Relaxed structures from a DFT study of the aqueous cleavage of the Si-Si bond of Si(OH)3-SiH3 (a cluster model of silicon) by F⁻; 4 further explicit waters

They can include metastable forms and fragments. Learned potentials proposed many of the starting structures.

The reactants' complex (1 F, 14 H, 7 O and 2 Si atoms, charge -1, singlet), relaxed in B3LYP-D4 in a continuum of water:
24
pbc="F F F"
O -1.855 0.581 0.021
Si -0.791 1 -1.154
O 0.435 1.928 -0.562
O -0.182 -0.329 -1.921
Si -1.968 2.262 -2.733
F -1.133 -0.797 2.025
O 2.339 0.595 0.782
O 0.019 -2.956 1.228
O 1.657 -1.765 -0.531
O 0.937 0.288 3.128
H -1.559 0.032 0.817
H 1.173 1.475 -0.063
H 0.51 -0.876 -1.468
H -3.091 1.477 -3.315
H -2.542 3.488 -2.115
H -1.08 2.686 -3.85
H 2.232 -0.283 0.35
H 1.898 0.493 1.662
H -0.646 -3.509 0.792
H -0.477 -2.144 1.545
H 2.253 -2.394 -0.965
H 1.095 -2.296 0.1
H 0.103 -0.104 2.74
H 0.672 1.146 3.489

The products' complex (1 F, 14 H, 7 O and 2 Si atoms, charge -1, singlet), relaxed in B3LYP-D4 in a continuum of water:
24
pbc="F F F"
O -0.139 1.079 0.398
Si 1.36 1.131 -0.096
O 2.449 0.262 0.768
O 1.622 0.708 -1.661
Si -0.609 -2.4 -0.571
F 1.913 2.676 0.007
O -0.47 1.144 -3.359
O -2.157 1.27 -1.237
O -0.928 0.016 2.632
O 1.611 -0.779 3.133
H -1.501 -0.729 2.396
H -0.795 -3.848 -0.846
H 1.94 -0.287 3.901
H 0.698 -2.198 0.097
H -0.647 -1.657 -1.852
H -1.705 -1.934 0.313
H -0.454 2.013 -3.786
H 0.896 0.894 -2.309
H -1.394 1.175 -0.577
H -1.176 1.209 -2.663
H 0.65 -0.533 3.058
H -0.648 0.425 1.747
H -2.684 0.463 -1.139
H 2.169 -0.101 1.648

An intermediate (1 F, 14 H, 7 O and 2 Si atoms, charge -1, singlet), relaxed in B3LYP-D4 in a continuum of water:
24
pbc="F F F"
O 0.712 2.534 -1.432
Si -0.403 1.319 -1.077
O 0.912 0.172 -0.732
O -0.933 1.099 0.517
Si -1.343 0.032 -2.814
F -1.739 2.473 -1.322
O 0.404 -2.456 -0.282
O 0.958 -0.916 3.552
O 2.416 0.5 1.577
O -1.082 -1.334 1.789
H 0.288 3.362 -1.701
H 1.578 0.155 -1.435
H -1.732 1.611 0.708
H -2.535 -0.722 -2.319
H -1.829 0.858 -3.958
H -0.423 -0.99 -3.393
H 0.629 -1.507 -0.477
H 1.233 -2.85 0.028
H 0.168 -1.086 2.975
H 0.635 -0.333 4.255
H 1.854 0.399 0.773
H 1.927 0.027 2.284
H -1.075 -0.447 1.354
H -0.618 -1.898 1.129

An intermediate (1 F, 14 H, 7 O and 2 Si atoms, charge -1, singlet), relaxed in B3LYP-D4 in a continuum of water:
24
pbc="F F F"
O -1.37 0.84 1.499
Si 0.129 1.363 1.865
O 0.804 2.21 0.661
O 1.008 0.132 2.45
Si 2.276 -2.053 0.303
F 0.027 2.404 3.092
O 1.191 0.913 -1.619
O -2.516 1.817 -0.684
O -1.181 -1.74 0.328
O -1.272 -0.262 -1.96
H -1.856 1.271 0.736
H -0.216 -1.887 0.468
H 1.274 -0.606 1.813
H 2.006 -3.338 -0.468
H 2.841 -1.25 -0.872
H 3.61 -2.454 0.914
H -1.53 -0.75 -2.756
H 0.961 1.746 -0.214
H -3.483 1.745 -0.704
H -2.187 1.099 -1.276
H 1.783 0.174 -1.387
H -1.362 -0.934 0.857
H 0.329 0.479 -1.829
H -1.267 -0.919 -1.215
